Relaxed structures: I23 Bi12SiO20(100) on P3221 SiO2(01-11)

1 cell of Bi12SiO20(100) on 3 of SiO2(01-11), with [001] along [10-1-1]; the film is strained by +2.7% and −3.9% in the plane and +0.6% along its normal. The learned potential PET-MAD placed the film on the substrate, for up to three pairs of terminations. DFT then relaxed up to 6 Å on each side of the interface, with the rest of the substrate held and the rest of the film rigid, and the same atoms of each slab alone.

The interface (48 Bi, 188 O and 58 Si atoms), relaxed in r2SCAN+rVV10:
294
Lattice="7.311 6.8404 0 -7.311 6.8404 0 0 0 53.76" pbc="T T F"
O -1.329 5.478 7.103
O 3.545 5.478 7.103
O 1.108 12.318 7.103
O -3.066 3.472 7.902
O 1.808 3.472 7.902
O -0.629 10.313 7.902
Si -2.143 4.816 8.217
Si 2.731 4.816 8.217
Si 0.294 11.656 8.217
O -0.113 1.616 8.367
O -2.55 8.456 8.367
O 2.324 8.456 8.367
Si 1.31 2.265 8.787
Si -1.127 9.106 8.787
Si 3.747 9.106 8.787
O -5.008 7.83 8.916
O -0.134 7.83 8.916
O 4.74 7.83 8.916
O -3.228 5.864 9.006
O 1.646 5.864 9.006
O -0.791 12.705 9.006
Si -3.504 7.403 9.072
Si 1.37 7.403 9.072
Si 6.244 7.403 9.072
O -1.294 4.306 9.575
O 3.58 4.306 9.575
O 1.143 11.146 9.575
O 1.1 2.708 10.348
O -1.337 9.549 10.348
O 3.537 9.549 10.348
O -0.722 0.84 11.018
O -3.159 7.68 11.018
O 1.715 7.68 11.018
Si -1.28 4.703 11.106
Si 3.594 4.703 11.106
Si 1.157 11.543 11.106
O -5.162 5.973 11.39
O -0.288 5.973 11.39
O 4.586 5.973 11.39
Si 0.173 2.236 11.54
Si -2.264 9.077 11.54
Si 2.61 9.077 11.54
O -2.695 5.136 11.741
O 2.179 5.136 11.741
O -0.258 11.976 11.741
O -0.857 3.386 11.969
Si -3.714 6.329 11.96
Si 1.16 6.329 11.96
Si 6.034 6.329 11.96
O -3.294 10.226 11.969
O 1.58 10.226 11.969
O 1.107 1.922 12.796
O -1.33 8.762 12.796
O 3.544 8.762 12.796
O -3.767 6.646 13.536
O 1.107 6.646 13.536
O 5.981 6.646 13.536
Si 1.132 2.183 14.391
Si -1.305 9.024 14.391
Si 3.569 9.024 14.391
O -0.762 5.115 14.539
O 4.112 5.115 14.539
O 1.675 11.955 14.539
O -2.782 3.445 14.712
O 2.092 3.444 14.712
O -0.345 10.285 14.712
Si -4.701 6.402 14.827
Si 0.173 6.402 14.827
Si 5.047 6.402 14.827
O -0.345 2.519 14.942
O -2.782 9.36 14.942
O 2.092 9.36 14.942
O -5.636 7.689 15.114
O -0.762 7.689 15.114
O 4.112 7.689 15.114
Si -1.305 3.78 15.262
Si 3.569 3.78 15.262
Si 1.132 10.621 15.262
O -3.767 6.158 16.117
O 1.107 6.158 16.117
O 5.981 6.158 16.117
O -1.33 4.042 16.858
O 3.544 4.042 16.858
O 1.107 10.882 16.858
Si -3.742 6.419 17.713
Si 1.132 6.419 17.713
Si 6.006 6.419 17.713
O 1.675 2.51 17.861
O -0.762 9.351 17.861
O 4.112 9.351 17.861
O -0.345 0.84 18.033
O -2.782 7.68 18.033
O 2.092 7.68 18.033
Si -2.264 3.797 18.148
Si 2.61 3.797 18.148
Si 0.173 10.638 18.148
O -5.219 6.755 18.263
O -0.345 6.755 18.263
O 4.529 6.755 18.263
O -3.199 5.085 18.435
O 1.675 5.085 18.435
O -0.762 11.925 18.435
Si 1.132 1.176 18.584
Si -1.305 8.016 18.584
Si 3.569 8.016 18.584
O -1.33 3.553 19.439
O 3.544 3.553 19.439
O 1.107 10.393 19.439
O 1.107 1.437 20.179
O -1.33 8.277 20.179
O 3.544 8.277 20.179
Si -1.301 3.812 21.039
Si 3.575 3.819 21.04
Si 1.126 10.652 21.039
O -3.181 6.747 21.056
O 1.609 6.741 21.069
O -5.222 5.087 21.269
O -0.349 5.068 21.382
O 4.556 5.053 21.413
O 6.585 6.723 21.394
Si 2.558 8 21.418
Si 0.208 1.195 21.501
Si -2.278 8.029 21.464
O -2.791 4.151 21.556
O 2.092 4.165 21.564
O -0.333 10.975 21.641
O -3.226 9.307 21.749
O 1.675 9.31 21.741
O -0.756 2.47 21.756
Si -3.744 5.436 21.8
Si 1.137 5.431 21.894
Si -1.302 12.202 22.056
O 3.462 7.644 22.695
O -6.073 7.875 22.741
O -1.414 7.778 22.798
O -3.809 5.802 23.365
O 1.215 5.764 23.472
O -1.38 12.349 23.673
Si 3.553 8.064 24.242
O 1.591 10.994 24.176
Si 1.195 1.168 24.342
O -0.603 4.16 24.281
O 4.597 9.306 24.316
Si -1.294 8.016 24.404
Si -4.696 5.334 24.624
O -0.343 9.295 24.685
O -0.319 1.526 24.816
O 4.039 4.098 24.794
Si 0.323 5.436 24.799
O 2.119 2.368 24.887
Si -1.28 2.857 24.916
O 2.142 8.491 24.872
Si 4.977 5.396 24.993
O -5.651 6.625 25.058
O -0.679 6.685 25.053
O 4.111 6.792 25.069
O -2.729 8.357 25.071
Si 1.141 9.746 25.123
Si -3.717 9.557 25.508
O -3.766 4.882 25.81
O 1.18 5.115 26.111
O -1.4 3.099 26.52
O 5.658 5.356 26.46
O 1.211 10.272 26.645
O -3.959 9.694 27.116
Bi 5.61 7.354 27.437
Bi 0.963 3.356 27.491
O -2.432 6.432 27.491
Bi -2.794 4.348 27.628
Bi -5.386 6.421 27.909
O 3.577 8.121 27.908
O 0.664 7.459 28.136
O 0.569 1.08 28.425
O -1.177 9.259 28.38
Bi 0.953 9.741 28.623
O -0.712 4.646 28.675
Bi 2.447 6.548 28.683
O 0.518 11.976 28.837
Bi -2.662 10.578 28.932
Bi -1.24 7.035 29.04
O 5.247 6.514 29.349
O 1.709 3.648 29.535
O -4.219 6.35 29.827
O 3.102 10.516 30.044
O -3.11 9.206 30.543
O 2.485 7.592 30.59
Bi -0.379 12.986 30.644
Bi -0.141 3.979 30.689
Si -4.13 5.068 30.883
Bi 4.261 8.64 30.942
O -1.211 11.078 30.881
O 0.395 5.919 31.035
Bi -5.014 8.489 30.987
O -2.721 5.101 31.707
O -5.428 5.188 31.875
O 5.046 6.854 32.143
O 1.681 3.396 32.199
Bi 1.882 6.148 32.604
Bi -1.808 7.37 32.569
Bi 1.124 9.687 32.57
Bi -2.566 10.91 32.603
O -3.98 7.798 32.818
O 3.295 9.265 32.817
O 0.529 0.676 33.273
O -1.218 2.701 33.275
O 0.729 7.713 33.374
O -1.415 9.344 33.374
O 0.399 5.131 33.885
O -1.084 11.931 33.881
Bi -2.789 3.862 34
Bi -5.209 6.356 33.996
Bi 0.879 2.993 34.095
Bi 5.748 7.229 34.095
O -2.092 6.679 34.521
O 1.406 10.379 34.521
O 3.199 3.776 34.91
O 3.419 6.44 34.904
Bi -0.308 6.163 35.7
O -4.888 7.744 35.739
O 4.2 9.316 35.74
Bi -0.379 10.898 35.699
Si 3.311 5.11 35.864
O -1.136 4.266 36.02
Bi 2.321 8.454 36.002
Bi -3.007 8.601 36.002
O 0.45 12.794 36.018
O 4.654 5 36.809
O 1.971 5.221 36.81
O -2.29 6.861 37.227
O 1.605 10.198 37.227
Bi 1.124 2.846 37.634
Bi 5.503 7.37 37.633
Bi -2.566 4.07 37.667
Bi -5.43 6.148 37.668
O 3.331 7.798 37.882
O -4.016 9.265 37.881
O 0.529 7.516 38.337
O -1.218 9.541 38.34
O 0.729 0.872 38.438
O -1.415 2.504 38.438
O -1.084 5.091 38.945
O 0.399 11.971 38.949
Bi 2.102 6.356 39.06
Bi -2.789 10.702 39.064
Bi -1.563 7.229 39.159
Bi 0.879 9.833 39.159
O 1.406 3.539 39.585
O 5.219 6.679 39.586
O -3.892 6.44 39.968
O 3.199 10.617 39.974
Bi -0.379 4.057 40.763
O 2.423 7.744 40.803
O -3.111 9.316 40.805
Bi -0.308 13.003 40.764
Si -4 5.11 40.929
O 0.45 5.954 41.083
Bi -4.99 8.454 41.066
Bi 4.304 8.601 41.066
O -1.136 11.106 41.084
O -5.37 5.134 41.852
O -2.628 5.089 41.85
O 1.592 3.348 42.294
O 5.024 6.867 42.298
Bi 1.939 6.099 42.691
Bi -1.918 7.223 42.703
Bi 1.23 9.836 42.695
Bi -2.628 10.966 42.691
O -3.995 7.606 42.799
O 3.308 9.461 42.796
O 0.532 0.708 43.377
O -1.227 2.67 43.377
O 1.156 7.822 43.697
O -1.851 9.239 43.699
O 0.41 5.211 43.977
O -1.104 11.852 43.982
Bi 0.861 2.915 44.263
Bi -2.675 3.865 44.336
Bi -5.329 6.351 44.33
Bi 5.763 7.305 44.266
O 3.347 3.784 44.844
O -2.097 6.76 44.77
O 1.401 10.304 44.76
O 3.253 6.439 44.854
O -4.794 8.054 45.467
O 4.086 9.01 45.477
Bi 2.169 8.331 45.609
Bi -2.877 8.732 45.604
Si 3.307 5.109 45.843
O -1.047 3.962 45.92
O 0.357 13.085 45.911
Bi -0.108 5.753 45.977
Bi -0.583 11.295 45.974
O 1.904 5.101 46.658
O 4.715 5.107 46.651

The strained slab of I23 Bi12SiO20(100) alone (48 Bi, 80 O and 4 Si atoms), relaxed in r2SCAN+rVV10:
132
Lattice="7.311 6.8404 0 -7.311 6.8404 0 0 0 33.6" pbc="T T F"
Bi 1.212 12.463 6.939
O -4.016 5.876 7.226
O 1.715 10.376 7.317
Bi 1.137 2.602 7.471
Bi 5.475 7.384 7.636
Bi -3.301 3.631 7.728
O -1.203 2.467 8.042
O -6.586 7.493 8.043
O -4.082 8.989 7.977
O 3.532 8.192 8.059
O 0.5 7.646 8.241
O -1.375 9.522 8.183
Bi -2.544 7.057 8.278
O -1.593 5.099 8.71
O 0.105 11.947 8.687
Bi -2.968 10.547 8.942
Bi 2.059 6.614 8.978
Bi 0.561 9.689 9.001
O 1.285 3.581 9.287
O 5.228 6.738 9.575
O -4.003 3.884 9.75
O -3.721 6.61 10.029
Bi -0.528 4.22 10.355
Bi -0.272 12.926 10.585
O 2.451 7.754 10.739
O -3.187 9.396 10.704
Si -3.914 5.161 10.795
O 0.553 5.962 10.799
Bi -5.067 8.5 11.039
Bi 4.376 8.56 11.027
O -1.159 11.091 10.95
O -5.307 5.219 11.636
O -2.627 4.964 11.778
O 1.639 3.375 12.189
O 5.022 6.851 12.174
Bi 1.876 6.143 12.606
Bi -1.813 7.364 12.571
Bi 1.119 9.681 12.572
Bi -2.571 10.904 12.605
O -3.985 7.792 12.82
O 3.289 9.259 12.819
O 0.523 0.67 13.275
O -1.223 2.695 13.277
O 0.723 7.707 13.376
O -1.421 9.338 13.376
O 0.393 5.125 13.887
O -1.089 11.925 13.883
Bi -2.794 3.856 14.002
Bi -5.214 6.351 13.998
Bi 0.874 2.987 14.097
Bi 5.743 7.223 14.097
O -2.097 6.673 14.523
O 1.401 10.373 14.523
O 3.194 3.771 14.912
O 3.414 6.434 14.906
Bi -0.313 6.157 15.702
O -4.893 7.738 15.741
O 4.195 9.31 15.742
Bi -0.385 10.892 15.701
Si 3.306 5.104 15.866
O -1.141 4.26 16.022
Bi 2.316 8.448 16.004
Bi -3.013 8.595 16.004
O 0.445 12.789 16.02
O 4.648 4.995 16.811
O 1.966 5.215 16.812
O -2.295 6.855 17.229
O 1.599 10.193 17.229
Bi 1.119 2.841 17.636
Bi 5.498 7.364 17.635
Bi -2.571 4.064 17.669
Bi -5.435 6.143 17.67
O 3.326 7.792 17.884
O -4.021 9.259 17.883
O 0.523 7.511 18.339
O -1.223 9.535 18.342
O 0.723 0.866 18.44
O -1.421 2.498 18.44
O -1.089 5.085 18.947
O 0.393 11.965 18.951
Bi 2.097 6.351 19.062
Bi -2.794 10.696 19.067
Bi -1.568 7.223 19.161
Bi 0.874 9.827 19.161
O 1.401 3.533 19.587
O 5.214 6.673 19.588
O -3.897 6.434 19.971
O 3.194 10.611 19.976
Bi -0.385 4.052 20.765
O 2.418 7.738 20.805
O -3.116 9.31 20.807
Bi -0.313 12.998 20.767
Si -4.005 5.104 20.93
O 0.445 5.948 21.085
Bi -4.995 8.448 21.068
Bi 4.298 8.595 21.068
O -1.141 11.1 21.086
O -5.375 5.129 21.854
O -2.633 5.083 21.852
O 1.587 3.342 22.297
O 5.019 6.862 22.3
Bi 1.934 6.093 22.693
Bi -1.924 7.217 22.705
Bi 1.225 9.831 22.697
Bi -2.633 10.96 22.693
O -4 7.6 22.801
O 3.303 9.456 22.798
O 0.527 0.703 23.379
O -1.232 2.665 23.379
O 1.151 7.816 23.699
O -1.856 9.234 23.701
O 0.404 5.205 23.98
O -1.109 11.846 23.984
Bi 0.856 2.91 24.265
Bi -2.681 3.86 24.338
Bi -5.334 6.346 24.332
Bi 5.757 7.299 24.268
O 3.342 3.779 24.846
O -2.102 6.755 24.773
O 1.396 10.299 24.762
O 3.248 6.433 24.856
O -4.799 8.048 25.469
O 4.081 9.004 25.479
Bi 2.164 8.325 25.611
Bi -2.882 8.726 25.607
Si 3.302 5.103 25.845
O -1.052 3.957 25.922
O 0.352 13.08 25.913
Bi -0.113 5.747 25.979
Bi -0.589 11.289 25.976
O 1.898 5.095 26.66
O 4.709 5.101 26.653

The interface (48 Bi, 188 O and 58 Si atoms), relaxed in r2SCAN+rVV10:
294
Lattice="7.311 6.8404 0 -7.311 6.8404 0 0 0 53.76" pbc="T T F"
O -1.329 5.478 7.162
O 3.545 5.478 7.162
O 1.108 12.318 7.162
O -3.066 3.472 7.962
O 1.808 3.472 7.962
O -0.629 10.313 7.962
Si -2.143 4.816 8.277
Si 2.731 4.816 8.277
Si 0.294 11.656 8.277
O -0.113 1.616 8.427
O -2.55 8.456 8.427
O 2.324 8.456 8.427
Si 1.31 2.265 8.847
Si -1.127 9.106 8.847
Si 3.747 9.106 8.847
O -5.008 7.83 8.975
O -0.134 7.83 8.975
O 4.74 7.83 8.975
O -3.228 5.864 9.066
O 1.646 5.864 9.066
Si -3.504 7.403 9.132
Si 1.37 7.403 9.132
Si 6.244 7.403 9.132
O -0.791 12.705 9.066
O -1.294 4.306 9.634
O 3.58 4.306 9.634
O 1.143 11.146 9.634
O 1.1 2.708 10.408
O -1.337 9.549 10.408
O 3.537 9.549 10.408
O -0.722 0.84 11.078
O -3.159 7.68 11.078
O 1.715 7.68 11.078
Si -1.28 4.703 11.166
Si 3.594 4.703 11.166
Si 1.157 11.543 11.166
O -5.162 5.973 11.45
O -0.288 5.973 11.45
O 4.586 5.973 11.45
Si 0.173 2.236 11.6
Si -2.264 9.077 11.6
Si 2.61 9.077 11.6
O -2.695 5.136 11.801
O 2.179 5.136 11.801
O -0.258 11.976 11.801
O -0.857 3.386 12.029
Si -3.714 6.329 12.02
Si 1.16 6.329 12.02
Si 6.034 6.329 12.02
O -3.294 10.226 12.029
O 1.58 10.226 12.029
O 1.107 1.922 12.855
O -1.33 8.762 12.855
O 3.544 8.762 12.855
O -3.767 6.646 13.596
O 1.107 6.646 13.596
O 5.981 6.646 13.596
Si 1.132 2.183 14.451
Si -1.305 9.024 14.451
Si 3.569 9.024 14.451
O -0.762 5.115 14.599
O 4.112 5.115 14.599
O 1.675 11.955 14.599
O -2.782 3.445 14.771
O 2.092 3.444 14.771
O -0.345 10.285 14.771
Si -4.701 6.402 14.886
Si 0.173 6.402 14.886
Si 5.047 6.402 14.886
O -0.345 2.519 15.001
O -2.782 9.36 15.001
O 2.092 9.36 15.001
O -5.636 7.689 15.174
O -0.762 7.689 15.174
O 4.112 7.689 15.174
Si -1.305 3.78 15.322
Si 3.569 3.78 15.322
Si 1.132 10.621 15.322
O -3.767 6.158 16.177
O 1.107 6.158 16.177
O 5.981 6.158 16.177
O -1.33 4.042 16.917
O 3.544 4.042 16.917
O 1.107 10.882 16.917
Si -3.742 6.419 17.772
Si 1.132 6.419 17.772
Si 6.006 6.419 17.772
O 1.675 2.51 17.921
O -0.762 9.351 17.921
O 4.112 9.351 17.921
O -0.345 0.84 18.093
O -2.782 7.68 18.093
O 2.092 7.68 18.093
Si -2.264 3.797 18.208
Si 2.61 3.797 18.208
Si 0.173 10.638 18.208
O -5.219 6.755 18.323
O -0.345 6.755 18.323
O 4.529 6.755 18.323
O -3.199 5.085 18.495
O 1.675 5.085 18.495
O -0.762 11.925 18.495
Si 1.132 1.176 18.643
Si -1.305 8.016 18.643
Si 3.569 8.016 18.643
O -1.33 3.553 19.498
O 3.544 3.553 19.498
O 1.107 10.393 19.498
O 1.107 1.437 20.239
O -1.33 8.277 20.239
O 3.544 8.277 20.239
Si -1.219 3.853 21.087
Si 3.54 3.905 21.071
O 6.408 6.791 21.094
Si 1.157 10.669 21.093
O -3.246 6.803 21.18
O -5.169 5.083 21.319
O 4.577 5.069 21.323
O -0.257 5.117 21.431
Si 0.104 1.154 21.462
O -2.719 4.187 21.545
Si -2.227 7.981 21.515
O 1.858 6.755 21.642
O -0.314 11.051 21.634
O 2.106 4.173 21.713
Si 2.752 8.117 21.67
O -0.674 2.522 21.823
O 1.697 9.341 21.812
Si -3.708 5.405 21.892
Si -1.288 12.309 21.946
O -3.234 9.347 21.997
Si 1.144 5.421 22.216
O -6.287 7.45 22.655
O -1.202 7.755 22.699
O 3.758 8.156 22.94
O -3.624 5.647 23.461
O 5.965 5.755 23.522
O 0.942 5.494 23.805
Si -3.673 9.619 23.776
O 3.905 4.315 23.91
O 2.112 2.472 24.041
Si -6.092 7.949 24.169
Si -1.227 8.028 24.301
O 1.593 11.151 24.282
Si 3.715 8.123 24.604
O -2.736 8.601 24.565
O -0.192 9.191 24.63
Si 4.934 5.331 24.746
O -0.162 1.47 24.837
Si -4.582 5.405 24.757
O -5.233 6.882 24.973
O 2.243 8.633 25.028
O -1.065 6.642 25.058
O 3.995 6.609 25.056
O -0.689 4.011 25.198
Si 0.069 5.433 25.226
Si 1.192 9.854 25.169
O 4.778 9.075 25.341
Si -1 2.529 25.761
O -1.75 11.387 25.942
O -3.809 4.899 26.017
O 0.785 5.726 26.597
O 1.006 10.273 26.713
O 0.554 12.988 27.051
O -0.488 2.23 27.275
Si 0.802 11.573 27.735
Bi 0.279 7.665 27.791
Bi -5.884 8.051 27.76
Bi -3.215 5.738 27.937
Bi -2.382 10.307 27.872
O 2.285 7.408 28.031
O -2.371 3.952 28.273
O 4.196 5.288 28.348
O -0.472 11.138 28.661
O 2.167 11.65 28.653
O 2.663 2.869 28.916
O -0.784 6.288 29.072
Bi 2.41 5.592 29.406
Bi -0.671 3.673 29.532
Bi 5.787 6.947 29.501
Bi 3.027 9.098 29.465
O -6.484 7.505 29.665
O 0.785 8.688 29.802
O -3.589 6.755 30.137
O -2.029 9.276 30.057
O -1.795 2.089 30.343
O 3.558 7.15 30.391
Bi -4.164 9.331 30.929
O 3.548 4.563 31.008
O -1.837 4.683 31.016
Bi -5.225 5.837 31.047
Bi -1.409 6.776 31.037
Bi -0.346 10.184 30.962
O 6.206 6.134 31.379
O 2.716 10.021 31.431
O 0.931 3.287 31.822
O 0.667 5.971 31.871
Bi -2.812 3.555 32.638
Bi 4.427 5.66 32.639
O -5.614 7.241 32.678
O -0.081 8.813 32.68
Si 0.808 4.607 32.803
Bi -0.184 1.258 32.941
Bi 1.798 7.951 32.941
O -3.641 5.451 32.957
O -2.055 10.603 32.959
O -0.534 4.498 33.749
O 2.149 4.718 33.749
O 6.409 6.358 34.166
O 2.515 9.696 34.166
Bi -5.073 5.646 34.607
Bi -1.383 6.867 34.572
Bi -4.315 9.184 34.573
Bi -0.625 10.407 34.606
O 0.825 1.922 34.821
O 0.788 7.295 34.821
O -1.974 2.198 35.279
O 3.591 7.014 35.276
O -3.92 7.21 35.377
O -1.776 8.841 35.377
O -3.59 4.628 35.889
O -2.108 11.428 35.884
Bi -0.403 3.359 36.004
Bi 2.018 5.854 36
Bi 5.683 6.726 36.099
Bi 3.241 9.33 36.098
O 2.713 3.036 36.525
O -1.1 6.176 36.525
O 0.921 10.114 36.914
O 0.701 12.778 36.908
O -0.081 1.973 37.744
Bi -2.884 5.66 37.704
O 1.697 7.241 37.743
Bi -2.812 10.395 37.702
Si 0.808 11.447 37.868
O -2.055 3.763 38.023
O 3.67 5.451 38.022
Bi -5.513 7.951 38.005
Bi -0.184 8.098 38.005
O -0.534 11.338 38.813
O 2.149 11.558 38.814
O 2.515 2.855 39.23
O -0.902 6.358 39.23
Bi 5.928 6.867 39.637
Bi 2.996 9.184 39.638
Bi -0.625 3.567 39.67
Bi 2.238 5.646 39.672
O -6.523 7.295 39.886
O 0.825 8.762 39.885
O -3.72 7.014 40.341
O -1.974 9.038 40.343
O -1.776 2.001 40.442
O 3.391 7.21 40.442
O -2.108 4.588 40.949
O 3.721 4.628 40.953
Bi -5.293 5.854 41.064
Bi -0.403 10.199 41.068
Bi -1.628 6.726 41.163
Bi -4.07 9.33 41.163
O 6.212 6.127 41.548
O 2.716 9.924 41.549
O 1.086 3.315 42.175
O 0.537 5.899 42.178
Bi -2.89 3.542 42.773
Bi 4.505 5.675 42.771
O -5.598 7.206 42.791
O -0.094 8.849 42.796
O -3.67 5.488 42.996
O -2.03 10.57 43.005
Bi -0.092 1.331 43.123
Si 0.811 4.607 43.132
Bi 1.71 7.882 43.124
O -0.454 4.262 44.14
O 2.08 4.954 44.135
O 6.407 6.364 44.213
O 2.525 9.687 44.218
Bi -4.913 5.745 44.73
Bi -0.775 10.31 44.73
O 0.877 1.866 44.948
O 0.747 7.35 44.954
Bi -1.461 6.65 45.063
Bi -4.223 9.405 45.062
O -1.948 2.089 45.404
O 3.576 7.128 45.411
O -3.279 4.636 45.643
O -3.899 7.31 45.583
O -1.789 8.743 45.587
O -2.401 11.416 45.657
Bi 5.495 6.589 46.066
Bi 3.445 9.466 46.066
Bi -0.24 3.32 46.195
Bi 1.864 5.888 46.192
O 2.018 3.592 46.594
O -0.392 5.616 46.592

The strained slab of I23 Bi12SiO20(100) alone (48 Bi, 80 O and 4 Si atoms), relaxed in r2SCAN+rVV10:
132
Lattice="7.311 6.8404 0 -7.311 6.8404 0 0 0 33.6" pbc="T T F"
O 0.992 10.101 7.003
O 0.609 12.849 7.003
Bi -5.965 7.909 7.747
Bi 0.256 8.2 7.746
O -0.465 1.965 7.824
O 2.066 7.303 7.822
Si 0.801 11.475 7.83
Bi -3.103 5.874 8.162
Bi -2.605 10.236 8.163
O -2.461 3.958 8.326
O 4.064 5.311 8.325
O -5.161 4.83 8.79
O -0.546 11.281 8.791
O 2.701 2.85 8.994
O -1.097 6.42 8.994
Bi -0.679 3.543 9.409
Bi 2.282 5.727 9.408
Bi 5.802 6.921 9.449
Bi 3.111 9.191 9.448
O -6.425 7.36 9.762
O 0.717 8.75 9.762
O -3.612 6.708 10.105
O -2.095 9.402 10.105
O -1.87 2.077 10.336
O 3.473 7.193 10.335
O 3.458 4.618 11.039
O -1.853 4.653 11.039
Bi -5.346 5.852 11.003
Bi -0.361 10.257 11.004
Bi -1.442 6.702 11.071
Bi -4.266 9.409 11.072
O 6.175 6.146 11.4
O 2.739 9.965 11.398
O 0.952 3.294 11.856
O 0.651 5.978 11.857
Bi -2.819 3.583 12.654
Bi 4.421 5.688 12.655
O -5.621 7.269 12.694
O -0.087 8.841 12.696
Si 0.802 4.635 12.819
Bi -0.191 1.286 12.957
O -3.648 5.479 12.973
Bi 1.792 7.979 12.957
O -2.062 10.631 12.975
O -0.541 4.526 13.765
O 2.142 4.746 13.765
O 6.403 6.386 14.182
O 2.508 9.724 14.182
Bi -5.08 5.674 14.623
Bi -1.39 6.895 14.588
Bi -4.322 9.212 14.589
Bi -0.632 10.435 14.622
O 0.818 1.95 14.836
O 0.781 7.323 14.837
O -1.98 2.226 15.295
O 3.584 7.042 15.292
O -3.927 7.238 15.393
O -1.783 8.869 15.393
O -3.597 4.656 15.904
O -2.114 11.457 15.9
Bi -0.409 3.387 16.02
Bi 2.011 5.882 16.016
Bi 5.676 6.754 16.114
Bi 3.234 9.358 16.114
O 2.707 3.064 16.541
O -1.106 6.204 16.541
O 0.914 10.142 16.93
O 0.694 12.806 16.924
Bi -2.89 5.688 17.72
Bi -2.819 10.423 17.718
O -0.088 2.001 17.76
O 1.69 7.269 17.759
Si 0.802 11.475 17.884
O -2.062 3.791 18.039
O 3.663 5.479 18.038
Bi -5.519 7.979 18.021
Bi -0.191 8.126 18.021
O -0.541 11.366 18.829
O 2.142 11.586 18.83
O 2.508 2.883 19.246
O -0.908 6.386 19.246
Bi -0.632 3.595 19.686
Bi 2.231 5.674 19.688
Bi 5.921 6.895 19.653
Bi 2.989 9.212 19.654
O -6.529 7.323 19.901
O 0.818 8.79 19.901
O -3.727 7.042 20.357
O -1.98 9.066 20.359
O -1.783 2.029 20.457
O 3.384 7.238 20.458
O -2.114 4.616 20.965
O 3.714 4.656 20.969
Bi -5.3 5.882 21.08
Bi -0.409 10.227 21.084
Bi -1.635 6.755 21.179
Bi -4.077 9.358 21.179
O 6.205 6.155 21.564
O 2.709 9.952 21.565
O 1.079 3.343 22.191
O 0.53 5.928 22.194
Bi -2.897 3.57 22.789
Bi 4.498 5.703 22.787
O -5.605 7.234 22.807
O -0.101 8.877 22.812
O -3.677 5.516 23.012
O -2.036 10.598 23.021
Bi -0.098 1.359 23.139
Si 0.804 4.635 23.148
Bi 1.703 7.91 23.14
O -0.46 4.29 24.156
O 2.074 4.982 24.151
O 6.401 6.392 24.229
O 2.518 9.715 24.233
Bi -4.92 5.774 24.746
Bi -0.781 10.339 24.746
O 0.87 1.894 24.964
O 0.74 7.378 24.97
Bi -1.468 6.678 25.079
Bi -4.229 9.433 25.078
O -1.955 2.117 25.42
O 3.569 7.156 25.427
O -3.905 7.338 25.599
O -1.795 8.772 25.603
O 4.903 4.604 25.672
O -3.286 4.664 25.659
Bi 5.488 6.617 26.082
Bi 3.438 9.494 26.082
Bi -0.246 3.348 26.211
Bi 1.857 5.916 26.208
O 2.011 3.62 26.61
O -0.398 5.644 26.608
